Relaxed structures from a DFT study of a neutral Al atom on Ga's site in clean GaAs(001)-c(4×4)α

They can include metastable forms and reference structures, such as a clean host or a free molecule. Learned potentials proposed many of the starting structures, and made any amorphous part.

A slab (AlAs59Ga50H12), relaxed in r2SCAN+rVV10 with the first 28 atoms held:
122
Lattice="11.2954 0 0 0 11.2954 0 0 0 32.5" pbc="T T F"
H 3.413 0.589 6
H 9.061 0.589 6
H 5.058 2.235 6
H 10.706 2.235 6
H 0.589 3.413 6
H 6.237 3.413 6
H 3.413 6.237 6
H 9.061 6.237 6
H 5.058 7.882 6
H 10.706 7.882 6
H 0.589 9.061 6
H 6.237 9.061 6
As 4.236 1.412 6.994
As 9.883 1.412 6.994
As 1.412 4.236 6.994
As 7.06 4.236 6.994
As 4.236 7.06 6.994
As 9.883 7.06 6.994
As 1.412 9.883 6.994
As 7.06 9.883 6.994
Ga 0 0 8.406
Ga 5.648 0 8.406
Ga 2.824 2.824 8.406
Ga 8.472 2.824 8.406
Ga 0 5.648 8.406
Ga 5.648 5.648 8.406
Ga 2.824 8.472 8.406
Ga 8.472 8.472 8.406
As 1.423 1.373 9.815
As 7.071 1.373 9.819
As 4.197 4.246 9.82
As 9.845 4.246 9.816
As 1.423 7.021 9.819
As 7.07 7.021 9.814
As 4.197 9.894 9.816
As 9.845 9.895 9.82
Ga 5.61 2.785 11.201
Ga 11.258 2.786 11.194
Ga 5.609 8.432 11.192
Ga 11.258 8.434 11.201
Ga 2.748 5.573 11.267
Ga 8.396 5.573 11.259
Ga 2.749 11.221 11.261
Ga 8.398 11.222 11.268
As 4.189 1.362 12.62
As 9.842 1.371 12.622
As 4.194 7.017 12.62
As 9.834 7.011 12.617
As 1.341 4.167 12.664
As 6.995 4.172 12.664
As 1.349 9.82 12.666
As 6.99 9.812 12.661
Ga 2.776 2.759 14.051
Ga 8.432 2.769 14.055
Ga 5.589 5.606 14.054
Ga 11.224 5.598 14.053
Ga 2.786 8.415 14.055
Ga 8.423 8.406 14.051
Ga 5.581 11.24 14.053
Ga 11.239 11.256 14.057
As 7.012 1.35 15.446
As 1.357 7.005 15.446
As 1.366 1.359 15.477
As 4.179 4.185 15.454
As 9.823 4.189 15.485
As 7.01 7.004 15.476
As 4.183 9.83 15.485
As 9.825 9.831 15.453
Ga 5.598 2.76 16.846
Ga 11.247 2.776 16.892
Ga 2.754 5.592 16.855
Ga 8.408 5.598 16.907
Ga 5.604 8.413 16.899
Ga 11.247 8.422 16.855
Ga 2.77 11.241 16.9
Ga 8.417 11.241 16.864
As 9.831 1.338 18.282
As 4.199 1.375 18.291
As 1.372 4.196 18.298
As 6.988 4.152 18.287
As 4.155 6.991 18.28
As 9.848 7.025 18.293
As 1.335 9.828 18.289
As 7.023 9.845 18.3
Ga 8.419 2.747 19.689
Al 2.784 2.781 19.716
Ga 5.52 5.522 19.677
Ga 11.254 5.613 19.71
Ga 2.75 8.416 19.689
Ga 8.476 8.473 19.708
Ga 11.221 11.224 19.728
Ga 5.61 11.257 19.71
As 6.986 6.984 20.949
As 1.362 1.361 21.081
As 9.895 4.11 21.07
As 4.11 9.895 21.069
As 7.029 1.36 21.154
As 4.155 4.155 21.223
As 1.361 7.028 21.154
As 9.853 9.853 21.229
Ga 8.378 5.536 22.293
Ga 5.538 8.38 22.291
Ga 2.737 0.034 22.588
Ga 8.563 0.147 22.644
Ga 5.529 2.633 22.61
Ga 0.036 2.738 22.587
Ga 2.632 5.528 22.611
Ga 0.149 8.563 22.643
As 9.76 6.986 23.729
As 6.986 9.76 23.729
As 7.032 4.195 23.939
As 4.197 7.033 23.935
As 4.123 1.348 24.141
As 1.348 4.123 24.143
As 10.077 1.291 24.185
As 1.29 10.075 24.187
Ga 9.24 3.476 24.621
Ga 6.399 6.399 24.628
Ga 3.477 9.239 24.621
As 8.092 8.091 25.235
As 10.786 5.317 25.273
As 5.317 10.786 25.272

A slab (AlAs59Ga50H12), relaxed in r2SCAN+rVV10 with the first 28 atoms held:
122
Lattice="11.2954 0 0 0 11.2954 0 0 0 32.5" pbc="T T F"
H 3.413 0.589 6
H 9.061 0.589 6
H 5.058 2.235 6
H 10.706 2.235 6
H 0.589 3.413 6
H 6.237 3.413 6
H 3.413 6.237 6
H 9.061 6.237 6
H 5.058 7.882 6
H 10.706 7.882 6
H 0.589 9.061 6
H 6.237 9.061 6
As 4.236 1.412 6.994
As 9.883 1.412 6.994
As 1.412 4.236 6.994
As 7.06 4.236 6.994
As 4.236 7.06 6.994
As 9.883 7.06 6.994
As 1.412 9.883 6.994
As 7.06 9.883 6.994
Ga 0 0 8.406
Ga 5.648 0 8.406
Ga 2.824 2.824 8.406
Ga 8.472 2.824 8.406
Ga 0 5.648 8.406
Ga 5.648 5.648 8.406
Ga 2.824 8.472 8.406
Ga 8.472 8.472 8.406
As 1.423 1.373 9.816
As 7.071 1.373 9.819
As 4.197 4.246 9.82
As 9.845 4.246 9.816
As 1.423 7.021 9.819
As 7.07 7.021 9.815
As 4.196 9.895 9.816
As 9.845 9.894 9.82
Ga 5.61 2.785 11.201
Ga 11.258 2.786 11.194
Ga 5.609 8.433 11.192
Ga 11.258 8.434 11.202
Ga 2.748 5.574 11.266
Ga 8.396 5.573 11.259
Ga 2.749 11.221 11.261
Ga 8.398 11.222 11.267
As 4.189 1.363 12.621
As 9.842 1.369 12.621
As 4.192 7.018 12.619
As 9.834 7.011 12.618
As 1.342 4.167 12.663
As 6.996 4.172 12.665
As 1.349 9.82 12.667
As 6.989 9.814 12.66
Ga 8.421 8.408 14.049
Ga 2.777 2.76 14.052
Ga 8.433 2.768 14.055
Ga 5.587 5.607 14.053
Ga 11.226 5.596 14.052
Ga 2.786 8.415 14.057
Ga 5.582 11.241 14.054
Ga 11.239 11.255 14.058
As 7.011 1.351 15.448
As 1.357 7.004 15.448
As 1.367 1.358 15.477
As 4.179 4.185 15.455
As 9.825 4.188 15.486
As 7.01 7.004 15.475
As 4.182 9.831 15.487
As 9.824 9.831 15.453
Ga 5.595 2.76 16.851
Ga 11.25 2.773 16.892
Ga 2.756 5.59 16.858
Al 8.409 5.598 16.907
Ga 5.603 8.414 16.898
Ga 11.248 8.424 16.857
Ga 2.769 11.243 16.902
Ga 8.416 11.24 16.864
As 9.83 1.338 18.282
As 4.197 1.374 18.292
As 1.372 4.195 18.299
As 6.987 4.153 18.289
As 4.155 6.991 18.281
As 9.849 7.026 18.295
As 1.336 9.829 18.289
As 7.022 9.846 18.301
Ga 8.417 2.745 19.691
Ga 2.782 2.779 19.714
Ga 5.517 5.52 19.68
Ga 11.257 5.614 19.713
Ga 2.75 8.416 19.689
Ga 8.478 8.476 19.711
Ga 11.223 11.227 19.727
Ga 5.609 11.258 19.711
As 6.985 6.985 20.949
As 1.363 1.362 21.084
As 9.895 4.111 21.07
As 4.11 9.895 21.07
As 7.029 1.359 21.156
As 4.151 4.153 21.221
As 1.363 7.028 21.156
As 9.855 9.856 21.23
Ga 8.378 5.537 22.293
Ga 5.538 8.38 22.291
Ga 2.74 0.035 22.587
Ga 8.563 0.147 22.646
Ga 5.526 2.631 22.607
Ga 0.037 2.742 22.586
Ga 2.63 5.525 22.61
Ga 0.149 8.564 22.644
As 9.759 6.987 23.729
As 6.986 9.759 23.731
As 7.03 4.196 23.936
As 4.197 7.031 23.934
As 4.124 1.347 24.143
As 1.347 4.124 24.145
As 10.078 1.292 24.184
As 1.291 10.077 24.185
Ga 9.238 3.477 24.62
Ga 6.399 6.399 24.629
Ga 3.477 9.238 24.62
As 8.091 8.091 25.236
As 10.783 5.318 25.274
As 5.317 10.785 25.273

A slab (AlAs59Ga50H12), relaxed in r2SCAN+rVV10 with the first 28 atoms held:
122
Lattice="11.2954 0 0 0 11.2954 0 0 0 32.5" pbc="T T F"
H 3.413 0.589 6
H 9.061 0.589 6
H 5.058 2.235 6
H 10.706 2.235 6
H 0.589 3.413 6
H 6.237 3.413 6
H 3.413 6.237 6
H 9.061 6.237 6
H 5.058 7.882 6
H 10.706 7.882 6
H 0.589 9.061 6
H 6.237 9.061 6
As 4.236 1.412 6.994
As 9.883 1.412 6.994
As 1.412 4.236 6.994
As 7.06 4.236 6.994
As 4.236 7.06 6.994
As 9.883 7.06 6.994
As 1.412 9.883 6.994
As 7.06 9.883 6.994
Ga 0 0 8.406
Ga 5.648 0 8.406
Ga 2.824 2.824 8.406
Ga 8.472 2.824 8.406
Ga 0 5.648 8.406
Ga 5.648 5.648 8.406
Ga 2.824 8.472 8.406
Ga 8.472 8.472 8.406
As 1.423 1.373 9.815
As 7.071 1.373 9.819
As 4.197 4.246 9.82
As 9.845 4.246 9.815
As 1.423 7.021 9.819
As 7.07 7.02 9.814
As 4.196 9.895 9.815
As 9.845 9.895 9.82
Ga 5.61 2.785 11.201
Ga 11.258 2.786 11.193
Ga 5.609 8.433 11.191
Ga 11.259 8.434 11.202
Ga 2.748 5.574 11.267
Ga 8.396 5.573 11.259
Ga 2.749 11.221 11.261
Ga 8.398 11.222 11.268
As 4.189 1.363 12.621
As 9.843 1.371 12.621
As 4.194 7.019 12.619
As 9.834 7.011 12.618
As 1.34 4.167 12.663
As 6.996 4.172 12.665
As 1.349 9.82 12.667
As 6.99 9.811 12.66
Ga 2.775 2.761 14.05
Ga 8.434 2.768 14.055
Ga 5.588 5.608 14.053
Ga 11.224 5.598 14.054
Ga 2.786 8.415 14.057
Ga 8.423 8.406 14.051
Ga 5.583 11.239 14.052
Ga 11.239 11.256 14.058
As 7.012 1.35 15.447
As 1.356 7.005 15.447
As 1.366 1.359 15.477
As 4.178 4.187 15.454
As 9.824 4.189 15.487
As 7.01 7.003 15.476
As 4.183 9.831 15.487
As 9.825 9.83 15.453
Al 5.595 2.762 16.85
Ga 11.249 2.774 16.893
Ga 2.754 5.592 16.856
Ga 8.409 5.599 16.909
Ga 5.604 8.413 16.899
Ga 11.246 8.422 16.855
Ga 2.767 11.241 16.904
Ga 8.418 11.239 16.863
As 9.83 1.338 18.282
As 4.196 1.374 18.293
As 1.372 4.195 18.299
As 6.991 4.153 18.288
As 4.156 6.99 18.28
As 9.849 7.025 18.294
As 1.334 9.826 18.29
As 7.022 9.846 18.3
Ga 8.421 2.748 19.692
Ga 2.78 2.777 19.717
Ga 5.521 5.522 19.679
Ga 11.256 5.611 19.712
Ga 2.75 8.415 19.689
Ga 8.476 8.474 19.708
Ga 11.223 11.226 19.727
Ga 5.607 11.256 19.713
As 6.985 6.986 20.949
As 1.361 1.362 21.086
As 9.897 4.111 21.072
As 4.11 9.894 21.071
As 7.029 1.36 21.154
As 4.153 4.153 21.219
As 1.362 7.028 21.155
As 9.854 9.855 21.229
Ga 8.378 5.537 22.293
Ga 5.538 8.379 22.293
Ga 2.74 0.035 22.588
Ga 8.563 0.147 22.644
Ga 5.526 2.63 22.607
Ga 0.037 2.741 22.589
Ga 2.63 5.524 22.608
Ga 0.149 8.564 22.643
As 9.759 6.986 23.729
As 6.986 9.76 23.731
As 7.03 4.196 23.936
As 4.196 7.03 23.934
As 4.124 1.347 24.143
As 1.348 4.124 24.146
As 10.077 1.291 24.185
As 1.291 10.076 24.185
Ga 9.238 3.477 24.62
Ga 6.399 6.399 24.629
Ga 3.477 9.238 24.62
As 8.092 8.091 25.236
As 10.783 5.317 25.273
As 5.317 10.784 25.274

A slab (AlAs59Ga50H12), relaxed in r2SCAN+rVV10 with the first 28 atoms held:
122
Lattice="11.2954 0 0 0 11.2954 0 0 0 32.5" pbc="T T F"
H 3.413 0.589 6
H 9.061 0.589 6
H 5.058 2.235 6
H 10.706 2.235 6
H 0.589 3.413 6
H 6.237 3.413 6
H 3.413 6.237 6
H 9.061 6.237 6
H 5.058 7.882 6
H 10.706 7.882 6
H 0.589 9.061 6
H 6.237 9.061 6
As 4.236 1.412 6.994
As 9.883 1.412 6.994
As 1.412 4.236 6.994
As 7.06 4.236 6.994
As 4.236 7.06 6.994
As 9.883 7.06 6.994
As 1.412 9.883 6.994
As 7.06 9.883 6.994
Ga 0 0 8.406
Ga 5.648 0 8.406
Ga 2.824 2.824 8.406
Ga 8.472 2.824 8.406
Ga 0 5.648 8.406
Ga 5.648 5.648 8.406
Ga 2.824 8.472 8.406
Ga 8.472 8.472 8.406
As 1.423 1.373 9.816
As 7.071 1.373 9.819
As 4.197 4.246 9.82
As 9.845 4.246 9.816
As 1.423 7.021 9.819
As 7.07 7.02 9.815
As 4.197 9.894 9.816
As 9.845 9.895 9.82
Ga 5.61 2.784 11.202
Ga 11.258 2.786 11.194
Ga 5.609 8.432 11.192
Ga 11.259 8.434 11.202
Ga 2.748 5.574 11.266
Ga 8.396 5.573 11.259
Ga 2.749 11.221 11.261
Ga 8.398 11.222 11.267
As 4.189 1.362 12.621
As 9.841 1.371 12.621
As 4.194 7.016 12.619
As 9.834 7.011 12.618
As 1.341 4.168 12.663
As 6.996 4.172 12.665
As 1.349 9.82 12.667
As 6.991 9.812 12.66
Ga 2.774 2.761 14.05
Ga 8.432 2.769 14.057
Ga 5.589 5.605 14.055
Ga 11.224 5.598 14.054
Ga 2.788 8.413 14.055
Ga 8.423 8.406 14.051
Ga 5.583 11.239 14.052
Ga 11.237 11.257 14.056
As 7.011 1.35 15.448
As 1.357 7.004 15.448
As 1.365 1.359 15.476
As 4.178 4.185 15.455
As 9.823 4.19 15.487
As 7.011 7.003 15.476
As 4.184 9.829 15.486
As 9.825 9.831 15.453
Ga 5.598 2.763 16.851
Ga 11.247 2.776 16.892
Ga 2.756 5.59 16.858
Ga 8.408 5.598 16.908
Ga 5.606 8.412 16.898
Ga 11.245 8.421 16.857
Al 2.77 11.243 16.901
Ga 8.416 11.24 16.864
As 9.83 1.338 18.282
As 4.199 1.375 18.293
As 1.372 4.195 18.299
As 6.989 4.154 18.288
As 4.155 6.991 18.281
As 9.848 7.024 18.294
As 1.335 9.828 18.289
As 7.022 9.846 18.301
Ga 8.419 2.747 19.69
Ga 2.783 2.781 19.717
Ga 5.518 5.521 19.678
Ga 11.256 5.612 19.712
Ga 2.748 8.415 19.691
Ga 8.477 8.474 19.708
Ga 11.222 11.225 19.729
Ga 5.611 11.259 19.714
As 6.986 6.985 20.948
As 1.363 1.362 21.084
As 9.895 4.111 21.07
As 4.11 9.895 21.07
As 7.03 1.36 21.156
As 4.153 4.154 21.221
As 1.361 7.027 21.156
As 9.853 9.855 21.23
Ga 8.378 5.537 22.293
Ga 5.539 8.379 22.291
Ga 2.741 0.035 22.587
Ga 8.563 0.147 22.646
Ga 5.526 2.631 22.607
Ga 0.037 2.741 22.587
Ga 2.63 5.525 22.61
Ga 0.148 8.564 22.644
As 9.759 6.986 23.729
As 6.986 9.759 23.73
As 7.03 4.196 23.936
As 4.197 7.031 23.934
As 4.124 1.347 24.143
As 1.347 4.124 24.146
As 10.078 1.291 24.184
As 1.291 10.077 24.185
Ga 9.238 3.477 24.62
Ga 6.399 6.399 24.629
Ga 3.477 9.238 24.62
As 8.092 8.091 25.236
As 10.783 5.317 25.273
As 5.317 10.784 25.273

A slab (AlAs59Ga50H12), relaxed in r2SCAN+rVV10 with the first 28 atoms held:
122
Lattice="11.2954 0 0 0 11.2954 0 0 0 32.5" pbc="T T F"
H 3.413 0.589 6
H 9.061 0.589 6
H 5.058 2.235 6
H 10.706 2.235 6
H 0.589 3.413 6
H 6.237 3.413 6
H 3.413 6.237 6
H 9.061 6.237 6
H 5.058 7.882 6
H 10.706 7.882 6
H 0.589 9.061 6
H 6.237 9.061 6
As 4.236 1.412 6.994
As 9.883 1.412 6.994
As 1.412 4.236 6.994
As 7.06 4.236 6.994
As 4.236 7.06 6.994
As 9.883 7.06 6.994
As 1.412 9.883 6.994
As 7.06 9.883 6.994
Ga 0 0 8.406
Ga 5.648 0 8.406
Ga 2.824 2.824 8.406
Ga 8.472 2.824 8.406
Ga 0 5.648 8.406
Ga 5.648 5.648 8.406
Ga 2.824 8.472 8.406
Ga 8.472 8.472 8.406
As 1.423 1.373 9.816
As 7.071 1.372 9.819
As 4.197 4.246 9.82
As 9.846 4.246 9.815
As 1.422 7.021 9.818
As 7.07 7.021 9.815
As 4.196 9.896 9.815
As 9.845 9.895 9.82
Ga 5.611 2.783 11.2
Ga 11.258 2.786 11.195
Ga 5.608 8.435 11.191
Ga 11.258 8.434 11.202
Ga 2.747 5.575 11.266
Ga 8.397 5.571 11.258
Ga 2.749 11.221 11.262
Ga 8.398 11.222 11.269
As 4.189 1.363 12.621
As 9.843 1.37 12.623
As 4.194 7.019 12.619
As 9.834 7.011 12.618
As 1.341 4.167 12.665
As 6.996 4.17 12.665
As 1.348 9.821 12.667
As 6.99 9.812 12.662
Ga 2.775 2.758 14.054
Ga 8.434 2.768 14.055
Al 5.589 5.606 14.055
Ga 11.224 5.598 14.054
Ga 2.785 8.416 14.055
Ga 8.424 8.408 14.053
Ga 5.582 11.241 14.054
Ga 11.239 11.256 14.058
As 7.011 1.35 15.448
As 1.357 7.004 15.448
As 1.365 1.358 15.478
As 4.178 4.185 15.455
As 9.824 4.189 15.487
As 7.011 7.004 15.478
As 4.183 9.83 15.487
As 9.825 9.832 15.454
Ga 5.595 2.76 16.851
Ga 11.248 2.775 16.894
Ga 2.754 5.589 16.86
Ga 8.41 5.599 16.91
Ga 5.606 8.415 16.902
Ga 11.247 8.422 16.856
Ga 2.769 11.242 16.903
Ga 8.416 11.241 16.865
As 9.83 1.338 18.282
As 4.198 1.374 18.294
As 1.371 4.195 18.301
As 6.988 4.152 18.288
As 4.155 6.991 18.281
As 9.85 7.025 18.295
As 1.336 9.827 18.289
As 7.023 9.847 18.303
Ga 8.419 2.747 19.69
Ga 2.782 2.779 19.715
Ga 5.519 5.521 19.678
Ga 11.256 5.612 19.714
Ga 2.75 8.416 19.69
Ga 8.477 8.474 19.709
Ga 11.224 11.226 19.727
Ga 5.609 11.258 19.713
As 6.986 6.984 20.948
As 1.363 1.362 21.084
As 9.895 4.111 21.071
As 4.11 9.895 21.071
As 7.029 1.361 21.156
As 4.153 4.153 21.22
As 1.362 7.028 21.156
As 9.855 9.855 21.229
Ga 8.378 5.537 22.293
Ga 5.539 8.379 22.291
Ga 2.74 0.035 22.588
Ga 8.563 0.147 22.645
Ga 5.526 2.631 22.608
Ga 0.037 2.741 22.587
Ga 2.63 5.525 22.609
Ga 0.149 8.564 22.644
As 9.759 6.987 23.729
As 6.987 9.759 23.73
As 7.03 4.196 23.937
As 4.197 7.031 23.933
As 4.125 1.347 24.143
As 1.347 4.124 24.145
As 10.078 1.291 24.184
As 1.291 10.077 24.186
Ga 9.239 3.477 24.62
Ga 6.4 6.399 24.63
Ga 3.477 9.238 24.62
As 8.092 8.091 25.236
As 10.784 5.317 25.273
As 5.317 10.784 25.273

A slab (AlAs59Ga50H12), relaxed in r2SCAN+rVV10 with the first 28 atoms held:
122
Lattice="11.2954 0 0 0 11.2954 0 0 0 32.5" pbc="T T F"
H 3.413 0.589 6
H 9.061 0.589 6
H 5.058 2.235 6
H 10.706 2.235 6
H 0.589 3.413 6
H 6.237 3.413 6
H 3.413 6.237 6
H 9.061 6.237 6
H 5.058 7.882 6
H 10.706 7.882 6
H 0.589 9.061 6
H 6.237 9.061 6
As 4.236 1.412 6.994
As 9.883 1.412 6.994
As 1.412 4.236 6.994
As 7.06 4.236 6.994
As 4.236 7.06 6.994
As 9.883 7.06 6.994
As 1.412 9.883 6.994
As 7.06 9.883 6.994
Ga 0 0 8.406
Ga 5.648 0 8.406
Ga 2.824 2.824 8.406
Ga 8.472 2.824 8.406
Ga 0 5.648 8.406
Ga 5.648 5.648 8.406
Ga 2.824 8.472 8.406
Ga 8.472 8.472 8.406
As 1.424 1.373 9.815
As 7.071 1.373 9.819
As 4.196 4.247 9.82
As 9.845 4.246 9.816
As 1.423 7.021 9.819
As 7.07 7.021 9.814
As 4.197 9.894 9.816
As 9.845 9.894 9.819
Ga 5.608 2.786 11.2
Ga 11.26 2.784 11.193
Ga 5.61 8.433 11.193
Ga 11.258 8.433 11.202
Ga 2.748 5.574 11.268
Ga 8.394 5.573 11.258
Ga 2.749 11.221 11.262
Ga 8.399 11.221 11.267
As 4.189 1.362 12.621
As 9.843 1.371 12.621
As 4.193 7.019 12.621
As 9.834 7.011 12.618
As 1.341 4.167 12.665
As 6.994 4.172 12.665
As 1.35 9.819 12.667
As 6.99 9.813 12.662
Ga 2.776 2.759 14.052
Al 8.432 2.769 14.057
Ga 5.587 5.608 14.053
Ga 11.225 5.599 14.056
Ga 2.786 8.415 14.057
Ga 8.423 8.406 14.051
Ga 5.58 11.239 14.056
Ga 11.24 11.254 14.056
As 7.011 1.349 15.448
As 1.358 7.005 15.449
As 1.365 1.359 15.477
As 4.179 4.185 15.455
As 9.825 4.19 15.489
As 7.011 7.004 15.477
As 4.182 9.83 15.488
As 9.824 9.831 15.453
Ga 5.595 2.76 16.851
Ga 11.25 2.776 16.896
Ga 2.756 5.59 16.858
Ga 8.409 5.6 16.91
Ga 5.604 8.413 16.9
Ga 11.246 8.423 16.856
Ga 2.768 11.243 16.902
Ga 8.415 11.239 16.866
As 9.83 1.338 18.282
As 4.197 1.375 18.293
As 1.373 4.195 18.301
As 6.988 4.152 18.288
As 4.156 6.991 18.281
As 9.849 7.026 18.295
As 1.335 9.828 18.289
As 7.022 9.845 18.303
Ga 8.419 2.747 19.69
Ga 2.782 2.779 19.717
Ga 5.519 5.521 19.678
Ga 11.256 5.612 19.712
Ga 2.75 8.416 19.689
Ga 8.477 8.474 19.71
Ga 11.224 11.226 19.727
Ga 5.609 11.258 19.712
As 6.986 6.984 20.948
As 1.363 1.362 21.084
As 9.895 4.111 21.07
As 4.11 9.895 21.07
As 7.029 1.36 21.155
As 4.153 4.153 21.22
As 1.362 7.028 21.155
As 9.855 9.855 21.23
Ga 8.378 5.537 22.293
Ga 5.539 8.379 22.291
Ga 2.741 0.035 22.588
Ga 8.563 0.148 22.645
Ga 5.526 2.631 22.608
Ga 0.037 2.741 22.587
Ga 2.63 5.525 22.609
Ga 0.149 8.564 22.644
As 9.759 6.987 23.729
As 6.986 9.759 23.73
As 7.03 4.195 23.937
As 4.197 7.031 23.933
As 4.125 1.347 24.143
As 1.347 4.124 24.145
As 10.078 1.292 24.184
As 1.291 10.076 24.186
Ga 9.239 3.477 24.621
Ga 6.399 6.399 24.629
Ga 3.477 9.238 24.62
As 8.092 8.091 25.236
As 10.784 5.318 25.274
As 5.317 10.784 25.273

A slab (AlAs59Ga50H12), relaxed in r2SCAN+rVV10 with the first 28 atoms held:
122
Lattice="11.2954 0 0 0 11.2954 0 0 0 32.5" pbc="T T F"
H 3.413 0.589 6
H 9.061 0.589 6
H 5.058 2.235 6
H 10.706 2.235 6
H 0.589 3.413 6
H 6.237 3.413 6
H 3.413 6.237 6
H 9.061 6.237 6
H 5.058 7.882 6
H 10.706 7.882 6
H 0.589 9.061 6
H 6.237 9.061 6
As 4.236 1.412 6.994
As 9.883 1.412 6.994
As 1.412 4.236 6.994
As 7.06 4.236 6.994
As 4.236 7.06 6.994
As 9.883 7.06 6.994
As 1.412 9.883 6.994
As 7.06 9.883 6.994
Ga 0 0 8.406
Ga 5.648 0 8.406
Ga 2.824 2.824 8.406
Ga 8.472 2.824 8.406
Ga 0 5.648 8.406
Ga 5.648 5.648 8.406
Ga 2.824 8.472 8.406
Ga 8.472 8.472 8.406
As 1.423 1.373 9.816
As 7.072 1.373 9.818
As 4.197 4.246 9.82
As 9.844 4.247 9.815
As 1.423 7.022 9.819
As 7.07 7.021 9.815
As 4.197 9.893 9.815
As 9.845 9.895 9.82
Ga 5.612 2.784 11.199
Ga 11.256 2.787 11.193
Ga 5.609 8.432 11.193
Ga 11.259 8.434 11.202
Ga 2.747 5.574 11.267
Ga 8.396 5.573 11.26
Ga 2.751 11.22 11.26
Ga 8.398 11.222 11.269
As 4.191 1.363 12.62
As 9.842 1.371 12.623
As 4.193 7.017 12.621
As 9.833 7.013 12.618
As 1.339 4.167 12.665
As 6.996 4.172 12.665
As 1.349 9.82 12.667
As 6.99 9.811 12.662
Al 2.776 2.76 14.052
Ga 8.432 2.769 14.057
Ga 5.591 5.607 14.056
Ga 11.222 5.6 14.053
Ga 2.786 8.415 14.057
Ga 8.423 8.406 14.052
Ga 5.583 11.239 14.053
Ga 11.238 11.254 14.059
As 7.011 1.35 15.448
As 1.357 7.004 15.448
As 1.365 1.358 15.479
As 4.18 4.186 15.455
As 9.824 4.189 15.487
As 7.012 7.005 15.477
As 4.183 9.831 15.487
As 9.824 9.83 15.454
Ga 5.598 2.763 16.851
Ga 11.247 2.773 16.896
Ga 2.757 5.592 16.86
Ga 8.408 5.597 16.908
Ga 5.604 8.414 16.899
Ga 11.247 8.422 16.856
Ga 2.767 11.241 16.904
Ga 8.416 11.241 16.865
As 9.829 1.338 18.284
As 4.198 1.375 18.292
As 1.372 4.195 18.299
As 6.989 4.152 18.289
As 4.155 6.992 18.283
As 9.849 7.024 18.294
As 1.335 9.826 18.291
As 7.022 9.846 18.301
Ga 8.419 2.747 19.692
Ga 2.782 2.779 19.715
Ga 5.519 5.521 19.678
Ga 11.256 5.612 19.712
Ga 2.75 8.416 19.692
Ga 8.477 8.474 19.708
Ga 11.224 11.226 19.728
Ga 5.609 11.258 19.712
As 6.986 6.985 20.948
As 1.363 1.362 21.084
As 9.895 4.111 21.071
As 4.11 9.896 21.071
As 7.029 1.36 21.156
As 4.152 4.153 21.22
As 1.361 7.028 21.156
As 9.854 9.855 21.229
Ga 8.378 5.537 22.293
Ga 5.539 8.379 22.291
Ga 2.741 0.036 22.588
Ga 8.563 0.147 22.645
Ga 5.526 2.631 22.608
Ga 0.037 2.741 22.587
Ga 2.63 5.525 22.609
Ga 0.148 8.564 22.644
As 9.759 6.987 23.73
As 6.986 9.759 23.73
As 7.03 4.196 23.936
As 4.197 7.031 23.933
As 4.124 1.347 24.144
As 1.347 4.124 24.146
As 10.078 1.291 24.183
As 1.291 10.076 24.185
Ga 9.238 3.477 24.62
Ga 6.399 6.399 24.629
Ga 3.477 9.238 24.62
As 8.091 8.091 25.236
As 10.783 5.317 25.273
As 5.317 10.784 25.273
